Relaxed surfaces of GeCr2O6 (Cmmm)

Miller indices refer to the conventional cell with roughly a = 6.2 Å, b = 18.7 Å, c = 2.9 Å. A slab's termination, or an adsorbate's site, needn't be the most stable one. Unless it was free, the lattice is the bulk crystal's, which may come from another functional.

A (010) slab (8 Cr, 4 Ge and 24 O atoms, net moment 16 μB), relaxed in r2SCAN with the first 22 atoms held:
36
Lattice="2.8959 0 0 0 6.2318 0 0 0 32.3358" pbc="T T F"
Cr 1.448 0 11.503
O 0 1.225 11.487
Cr 0 3.116 11.465
O 0 5.006 11.487
O 1.448 3.116 12.696
O 1.448 0 13.377
Cr 0 0 14.608
O 0 1.89 14.585
Cr 1.448 3.116 14.569
O 0 4.341 14.585
O 1.448 0 15.831
O 1.448 3.116 16.505
Ge 1.448 0 17.719
O 0 1.214 17.719
Ge 0 3.116 17.719
O 0 5.018 17.719
O 1.448 3.116 18.933
O 1.448 0 19.607
Cr 0 0 20.83
O 0 1.89 20.853
Cr 1.448 3.116 20.869
O 0 4.341 20.853
O 1.448 0 7.125
Ge 0 0 8.188
O 0 1.958 8.179
O 0 4.274 8.179
Ge 1.448 3.116 8.458
O 1.448 0 9.579
O 1.448 3.116 10.234
O 1.448 0 22.081
O 1.448 3.116 22.754
Cr 1.448 0 23.836
O 0 1.19 24.091
Cr 0 3.116 24.102
O 0 5.042 24.091
O 1.448 3.116 25.145

A (100) slab (16 Cr, 8 Ge and 48 O atoms, net moment 32 μB), relaxed in r2SCAN:
72
Lattice="2.8959 0 0 0 18.7307 0 0 0 26.0786" pbc="T T F"
O 0 0 7.076
O 0 6.283 7.144
O 0 12.448 7.144
Ge 1.448 0 8.153
Cr 1.448 6.199 8.182
O 1.448 8.203 8.206
O 1.448 10.527 8.206
Cr 1.448 12.532 8.182
O 1.448 1.955 8.267
O 1.448 4.319 8.252
O 1.448 14.412 8.252
O 1.448 16.776 8.267
Cr 0 3.112 8.527
Ge 0 9.365 8.531
Cr 0 15.619 8.527
O 0 0 9.512
O 0 6.271 9.53
O 0 12.46 9.53
O 0 3.132 10.278
O 0 9.365 10.316
O 0 15.598 10.278
Ge 0 0 11.358
O 1.448 5.028 11.439
Cr 0 6.255 11.376
Cr 0 12.476 11.376
O 1.448 13.703 11.439
O 1.448 1.22 11.453
O 1.448 7.495 11.461
O 1.448 11.236 11.461
O 1.448 17.511 11.453
Cr 1.448 3.144 11.567
Ge 1.448 9.365 11.593
Cr 1.448 15.586 11.567
O 0 3.139 12.753
O 0 9.365 12.756
O 0 15.592 12.753
O 0 0 13.323
O 0 6.226 13.326
O 0 12.504 13.326
Ge 1.448 0 14.486
Cr 1.448 6.221 14.512
Cr 1.448 12.51 14.512
O 1.448 1.87 14.618
O 1.448 4.338 14.639
O 1.448 8.145 14.625
O 1.448 10.585 14.625
O 1.448 14.393 14.639
O 1.448 16.86 14.618
Cr 0 3.111 14.703
Ge 0 9.365 14.72
Cr 0 15.62 14.703
O 0 0 15.763
O 0 6.233 15.801
O 0 12.498 15.801
O 0 3.094 16.548
O 0 15.636 16.548
O 0 9.365 16.566
Ge 0 0 17.547
Cr 0 6.254 17.552
Cr 0 12.477 17.552
O 1.448 5.046 17.827
O 1.448 7.41 17.811
O 1.448 11.32 17.811
O 1.448 13.685 17.827
O 1.448 1.162 17.872
Cr 1.448 3.166 17.896
Ge 1.448 9.365 17.926
Cr 1.448 15.564 17.896
O 1.448 17.569 17.872
O 0 3.083 18.935
O 0 15.648 18.935
O 0 9.365 19.002

A (391) slab (32 Cr, 16 Ge and 96 O atoms, net moment 64 μB), relaxed in r2SCAN:
144
Lattice="10.6916 0 0 5.2431 12.0583 0 0 0 23.7074" pbc="T T F"
O 10.229 9.053 6.248
O 4.584 9.7 6.231
O 4.001 2.441 6.322
O 7.627 1.603 6.708
O 2.46 0.283 6.871
O 11.303 4.474 7.008
O 10.574 1.247 7.051
O 8.784 5.326 7.106
O 5.436 5.382 7.074
O 13.336 7.139 7.148
O 7.127 9.323 7.124
O 11.645 11.221 7.112
Cr 3.441 1.469 7.407
Cr 9.03 1.586 7.523
Ge 12.424 5.735 7.541
Cr 5.535 9.607 7.471
Cr 10.787 9.862 7.47
Ge 7.153 5.544 7.606
O 4.7 0.808 8.351
O 2.961 4.689 8.384
Ge 10.04 4.68 8.387
O 5.362 11.042 8.423
Cr 1.182 0.586 8.495
Cr 6.651 0.558 8.501
O 2.33 2.18 8.523
O 9.018 3.062 8.517
O 7.138 7.078 8.464
O 4.838 8.418 8.529
Cr 13.609 8.456 8.546
O 11.721 8.801 8.459
O 9.42 10.173 8.504
O 8.517 0.326 8.644
Cr 8.253 8.632 8.58
Ge 4.816 4.721 8.667
O 11.122 6.193 8.691
O 6.663 4.271 8.769
O 11.253 3.69 9.695
O 13.723 10.037 9.726
O 7.61 11.74 9.701
O 6.679 1.991 9.823
O 4.322 3.358 9.824
O 4.811 6.073 9.786
O 9.401 7.726 9.763
O 10.703 1.057 9.912
Ge 2.424 3.608 9.901
O 8.906 5.021 9.885
O 7.081 9.107 9.901
O 11.387 11.444 9.885
Cr 9.5 11.604 9.871
Ge 7.819 3.494 10.002
O 13.165 7.385 9.959
Cr 5.987 7.563 9.96
Cr 11.268 7.598 9.988
Cr 14.866 11.514 9.96
O 4.298 1.002 11.136
Ge 10.784 2.52 11.125
O 2.485 4.983 11.088
O 7.059 6.613 11.128
O 11.358 9.043 11.102
Cr 7.179 10.558 11.142
O 5.282 10.663 11.12
O 1.979 2.361 11.202
Ge 5.469 2.437 11.201
O 8.911 2.602 11.157
Cr 3.629 6.503 11.241
Cr 8.951 6.513 11.194
O 9.061 10.41 11.246
Cr 12.52 10.53 11.157
O 6.577 3.916 11.323
O 10.838 6.392 11.327
O 4.778 8.017 11.298
O 13.653 12.037 11.327
O 1.967 -0.001 12.384
O 10.826 3.936 12.38
O 9.009 7.957 12.409
O 13.641 9.581 12.381
Ge 3.075 1.478 12.506
O 6.565 1.554 12.505
O 4.726 5.563 12.462
Cr 4.836 9.46 12.513
Cr 10.158 9.47 12.466
O 10.325 1.313 12.55
Ge 8.452 1.395 12.583
O 4.246 2.913 12.572
O 8.505 5.311 12.587
Cr 6.608 5.415 12.565
Cr 11.959 5.444 12.55
O 13.121 6.93 12.606
O 6.728 9.361 12.579
O 11.302 10.99 12.62
Ge 0.725 0.421 13.706
Cr 9.612 4.459 13.747
Cr 7.8 8.41 13.748
Cr 13.211 8.376 13.72
O 11.314 8.588 13.748
Ge 6.12 0.307 13.807
O 8.533 2.859 13.796
Cr 4.287 4.369 13.836
O 2.4 4.529 13.823
O 6.706 6.867 13.806
O 4.881 10.952 13.822
O 4.222 0.557 13.883
O 1.865 1.924 13.885
O 4.386 8.247 13.944
O 8.976 9.9 13.921
O 7.982 0.225 14.013
O 6.177 4.233 14.007
O 10.756 5.937 13.982
O 7.124 11.703 14.938
O 13.357 9.78 15.016
Ge 8.971 11.252 15.04
O 10.719 3.59 15.064
Cr 5.534 7.341 15.127
O 10.218 0.853 15.19
O 6.214 1.736 15.184
Cr 7.362 3.33 15.213
Cr 1.893 3.357 15.206
O 4.367 5.801 15.203
O 12.758 7.172 15.249
Cr 10.869 7.518 15.161
O 8.949 7.555 15.179
O 6.649 8.896 15.244
O 8.425 4.932 15.284
O 10.826 11.285 15.323
Ge 14.439 11.294 15.32
O 3.844 3.107 15.356
Ge 6.634 10.429 16.101
Cr 10.205 2.329 16.184
Cr 3 6.112 16.237
Cr 8.252 6.367 16.236
Ge 12.055 10.238 16.167
Cr 5.103 2.447 16.3
O 2.142 4.752 16.595
O 6.66 6.65 16.583
O 11.143 8.835 16.56
O 5.003 10.648 16.602
O 8.351 10.592 16.634
O 8.662 2.668 16.656
O 13.176 11.499 16.699
O 6.084 3.632 16.836
O 11.609 2.312 16.999
O 4.542 1.474 17.385
O 9.203 6.274 17.477
O 3.558 6.921 17.46

A (110) slab (8 Cr, 4 Ge and 24 O atoms, net moment 16 μB), relaxed in r2SCAN with the first 16 atoms held:
36
Lattice="2.8959 0 0 0 9.8701 0 0 0 26.6621" pbc="T T F"
O 1.448 7.071 11.086
O 0 2.568 11.305
Cr 0 5.903 11.475
O 0 9.251 11.652
O 1.448 4.743 11.861
Ge 1.448 2.951 12.457
O 1.448 1.159 13.053
O 0 6.521 13.262
Cr 0 9.869 13.439
O 0 3.334 13.609
O 1.448 8.701 13.828
Cr 1.448 6.923 14.419
O 1.448 5.086 15.03
O 0 0.574 15.24
Ge 0 3.935 15.414
O 0 7.295 15.587
O 1.448 8.921 6.99
O 0 4.52 7.419
Cr 0 8.018 7.586
O 1.448 6.712 7.712
Cr 1.448 4.973 8.356
O 1.448 3.003 8.959
O 0 8.477 9.298
Ge 0 2.007 9.597
O 1.448 0.794 9.728
O 0 5.313 9.66
Cr 1.448 8.821 10.522
O 1.448 2.781 15.76
Cr 1.448 1.033 16.486
O 1.448 9.052 17.102
O 0 4.492 17.211
Cr 0 7.872 17.274
O 0 1.358 17.484
O 1.448 6.798 17.962
Ge 1.448 5.025 18.44
O 0 4.947 19.536

A (010) slab (4 Cr, 2 Ge and 12 O atoms, net moment 8 μB), relaxed in RPBE with the first 11 atoms held:
18
Lattice="2.9326 0 0 0 6.3678 0 0 0 23.1339" pbc="T T F"
O 1.466 0 5.888
Ge 0 0 6.982
O 0 2.007 6.957
O 0 4.361 6.957
Ge 1.466 3.184 7.259
O 1.466 0 8.399
O 1.466 3.184 9.084
O 0 1.243 10.336
Cr 0 3.184 10.317
O 0 5.125 10.336
Cr 1.466 0 10.355
O 1.466 3.184 11.583
O 1.466 0 12.282
Cr 1.466 3.184 13.363
O 0 1.98 13.648
O 0 4.387 13.648
Cr 0 0 13.653
O 1.466 0 14.706

A (010) slab with O added as an adsorbate (12 Cr, 6 Ge and 37 O atoms, net moment 22 μB), relaxed in RPBE with the first 33 atoms held:
55
Lattice="2.9326 6.3678 0 -5.8652 6.3678 0 0 0 23.1339" pbc="T T F"
O -4.399 6.368 5.888
O -1.466 6.368 5.888
O 1.466 6.368 5.888
Ge 0 0 6.982
O 0 2.007 6.957
O -2.933 4.361 6.957
O 0 4.361 6.957
Ge -2.933 6.368 6.982
Ge 0 6.368 6.982
O -2.933 8.375 6.957
O 0 8.375 6.957
O -2.933 10.729 6.957
Ge -1.466 3.184 7.259
Ge 1.466 3.184 7.259
Ge -1.466 9.552 7.259
O -4.399 6.368 8.399
O -1.466 6.368 8.399
O 1.466 6.368 8.399
O -1.466 3.184 9.084
O 1.466 3.184 9.084
O -1.466 9.552 9.084
O 0 1.243 10.336
Cr -2.933 3.184 10.317
Cr 0 3.184 10.317
O -2.933 5.125 10.336
O 0 5.125 10.336
O -2.933 7.61 10.336
O 0 7.61 10.336
Cr -2.933 9.552 10.317
O -2.933 11.493 10.336
Cr -4.399 6.368 10.355
Cr -1.466 6.368 10.355
Cr 1.466 6.368 10.355
O 1.466 3.184 11.462
O -1.467 3.182 11.578
O -1.466 9.553 11.578
O -4.39 6.355 12.292
O -1.466 6.368 12.27
O 1.458 6.38 12.292
Cr -1.431 3.189 13.346
Cr -1.501 9.546 13.346
Cr 0 0 13.585
O -2.928 4.377 13.62
O -0.004 8.359 13.62
O 0.001 1.984 13.687
O 0.001 4.382 13.684
Cr -2.949 6.34 13.682
Cr 0.017 6.396 13.682
O -2.934 8.353 13.684
O -2.933 10.751 13.687
Cr 1.466 3.184 14.11
O -4.351 6.363 14.713
O -1.466 6.368 14.698
O 1.419 6.373 14.713
O 1.466 3.184 15.675

A (010) slab (12 Cr, 6 Ge and 36 O atoms, net moment 24 μB), relaxed in RPBE with the first 33 atoms held:
54
Lattice="2.9326 6.3678 0 -5.8652 6.3678 0 0 0 23.1339" pbc="T T F"
O -4.399 6.368 5.888
O -1.466 6.368 5.888
O 1.466 6.368 5.888
Ge 0 0 6.982
O 0 2.007 6.957
O -2.933 4.361 6.957
O 0 4.361 6.957
Ge -2.933 6.368 6.982
Ge 0 6.368 6.982
O -2.933 8.375 6.957
O 0 8.375 6.957
O -2.933 10.729 6.957
Ge -1.466 3.184 7.259
Ge 1.466 3.184 7.259
Ge -1.466 9.552 7.259
O -4.399 6.368 8.399
O -1.466 6.368 8.399
O 1.466 6.368 8.399
O -1.466 3.184 9.084
O 1.466 3.184 9.084
O -1.466 9.552 9.084
O 0 1.243 10.336
Cr -2.933 3.184 10.317
Cr 0 3.184 10.317
O -2.933 5.125 10.336
O 0 5.125 10.336
O -2.933 7.61 10.336
O 0 7.61 10.336
Cr -2.933 9.552 10.317
O -2.933 11.493 10.336
Cr -4.399 6.368 10.355
Cr -1.466 6.368 10.355
Cr 1.466 6.368 10.355
O -1.467 3.183 11.584
O 1.466 3.184 11.585
O -1.466 9.552 11.584
O -4.388 6.369 12.29
O -1.466 6.368 12.272
O 1.455 6.367 12.29
Cr -1.466 3.184 13.365
Cr 1.466 3.184 13.366
Cr -1.467 9.551 13.365
Cr 0 0 13.599
O -0.001 1.977 13.644
O -2.932 10.758 13.644
O -2.932 4.386 13.652
O -0.002 4.386 13.657
Cr -2.946 6.367 13.679
Cr 0.013 6.368 13.679
O -2.931 8.35 13.657
O -0.001 8.349 13.652
O -4.366 6.367 14.714
O -1.466 6.368 14.704
O 1.433 6.368 14.714

A (010) slab with OH added as an adsorbate (12 Cr, 6 Ge, 1 H and 37 O atoms, net moment 23 μB), relaxed in RPBE with the first 33 atoms held:
56
Lattice="2.9326 6.3678 0 -5.8652 6.3678 0 0 0 23.1339" pbc="T T F"
O -4.399 6.368 5.888
O -1.466 6.368 5.888
O 1.466 6.368 5.888
Ge 0 0 6.982
O 0 2.007 6.957
O -2.933 4.361 6.957
O 0 4.361 6.957
Ge -2.933 6.368 6.982
Ge 0 6.368 6.982
O -2.933 8.375 6.957
O 0 8.375 6.957
O -2.933 10.729 6.957
Ge -1.466 3.184 7.259
Ge 1.466 3.184 7.259
Ge -1.466 9.552 7.259
O -4.399 6.368 8.399
O -1.466 6.368 8.399
O 1.466 6.368 8.399
O -1.466 3.184 9.084
O 1.466 3.184 9.084
O -1.466 9.552 9.084
O 0 1.243 10.336
Cr -2.933 3.184 10.317
Cr 0 3.184 10.317
O -2.933 5.125 10.336
O 0 5.125 10.336
O -2.933 7.61 10.336
O 0 7.61 10.336
Cr -2.933 9.552 10.317
O -2.933 11.493 10.336
Cr -4.399 6.368 10.355
Cr -1.466 6.368 10.355
Cr 1.466 6.368 10.355
O -1.467 3.179 11.564
O -4.381 9.55 11.577
O -1.451 9.554 11.567
O -4.412 6.375 12.218
O -1.502 6.369 12.336
O 1.493 6.359 12.285
Cr -1.436 3.179 13.331
Cr -1.418 9.561 13.328
Cr -5.797 6.383 13.541
O -0.02 1.967 13.593
O -0.021 4.411 13.562
Cr 0.105 6.334 13.614
O -2.821 8.335 13.629
O 0.03 8.335 13.626
O -2.819 10.768 13.627
O -2.877 4.386 13.658
Cr -4.364 9.555 13.672
Cr -2.762 6.405 13.773
O -4.245 6.409 14.65
O 1.508 6.333 14.688
O -1.459 6.354 14.844
O 1.413 3.203 15.485
H -3.606 9.772 15.924

A (010) slab (12 Cr, 6 Ge and 36 O atoms, net moment 24 μB), relaxed in RPBE with the first 33 atoms held:
54
Lattice="2.9326 6.3678 0 -5.8652 6.3678 0 0 0 23.1339" pbc="T T F"
O -4.399 6.368 5.888
O -1.466 6.368 5.888
O 1.466 6.368 5.888
Ge 0 0 6.982
O 0 2.007 6.957
O -2.933 4.361 6.957
O 0 4.361 6.957
Ge -2.933 6.368 6.982
Ge 0 6.368 6.982
O -2.933 8.375 6.957
O 0 8.375 6.957
O -2.933 10.729 6.957
Ge -1.466 3.184 7.259
Ge 1.466 3.184 7.259
Ge -1.466 9.552 7.259
O -4.399 6.368 8.399
O -1.466 6.368 8.399
O 1.466 6.368 8.399
O -1.466 3.184 9.084
O 1.466 3.184 9.084
O -1.466 9.552 9.084
O 0 1.243 10.336
Cr -2.933 3.184 10.317
Cr 0 3.184 10.317
O -2.933 5.125 10.336
O 0 5.125 10.336
O -2.933 7.61 10.336
O 0 7.61 10.336
Cr -2.933 9.552 10.317
O -2.933 11.493 10.336
Cr -4.399 6.368 10.355
Cr -1.466 6.368 10.355
Cr 1.466 6.368 10.355
O -1.462 3.183 11.585
O -4.392 9.552 11.585
O -1.46 9.553 11.585
O -4.411 6.369 12.249
O -1.489 6.366 12.322
O 1.484 6.368 12.293
Cr -1.443 3.185 13.366
Cr -4.377 9.55 13.369
Cr -1.441 9.553 13.365
O 0.022 4.392 13.647
Cr -5.832 6.367 13.599
Cr 0.066 6.369 13.611
O 0.019 8.344 13.645
O -2.903 10.753 13.644
O 0.027 1.982 13.651
O -2.901 4.39 13.671
O -2.895 8.346 13.665
Cr -2.829 6.37 13.757
O -4.307 6.37 14.68
O 1.516 6.366 14.7
O -1.481 6.367 14.8
